Relaxed structures: Ni3In with Sb on 1 of 6 In sites

The cell and atoms relaxed within their starting symmetry. The learned potential PET-MAD chose the sites of any additives.

The crystal (In5Ni18Sb), relaxed in r2SCAN:
{"group": "R32", "cell": {"a": 9.135, "c": 12.57}, "sites": [["In", "6c", 0, 0, 0.1652], ["In", "9d", 0, 0.6688, 0], ["Ni", "9d", 0, 0.18, 0], ["Ni", "9e", 0, 0.4887, 0.5], ["Ni", "18f", 0.0014, 0.1748, 0.3342], ["Ni", "18f", 0.0016, 0.4917, 0.1662], ["Sb", "3b", 0, 0, 0.5]]}
